Relaxed point defects in NiP3 (Im-3)

Each is one defect in a periodic cell, named by the atoms that it adds and removes. Nearby atoms may have rearranged, and its site needn't be the most stable one. Unless it was free, the lattice is the bulk crystal's, which may come from another functional.

One interstitial He atom (HeNi4P12), relaxed in r2SCAN with the lattice free:
17
Lattice="-3.9026 -3.9022 3.9022 3.9026 -3.9022 -3.9022 3.9017 -3.9022 3.9013" pbc="T T T"
Ni 2.012 -5.738 -1.916
P 2.849 -3.787 -1.088
He 0.06 -7.689 0.034
P 2.84 -6.575 0.035
P 5.085 -6.575 0.034
P 0.06 -4.909 1.149
P 0.06 -2.664 1.149
P 2.849 -3.787 1.157
Ni 2.011 -9.64 1.985
Ni -1.891 -5.738 1.986
Ni 2.011 -5.738 1.985
P 3.963 -8.811 2.822
P 1.174 -7.689 2.814
P 3.963 -6.567 2.822
P -1.062 -4.901 3.937
P 1.182 -4.901 3.936
P 1.174 -7.689 5.058
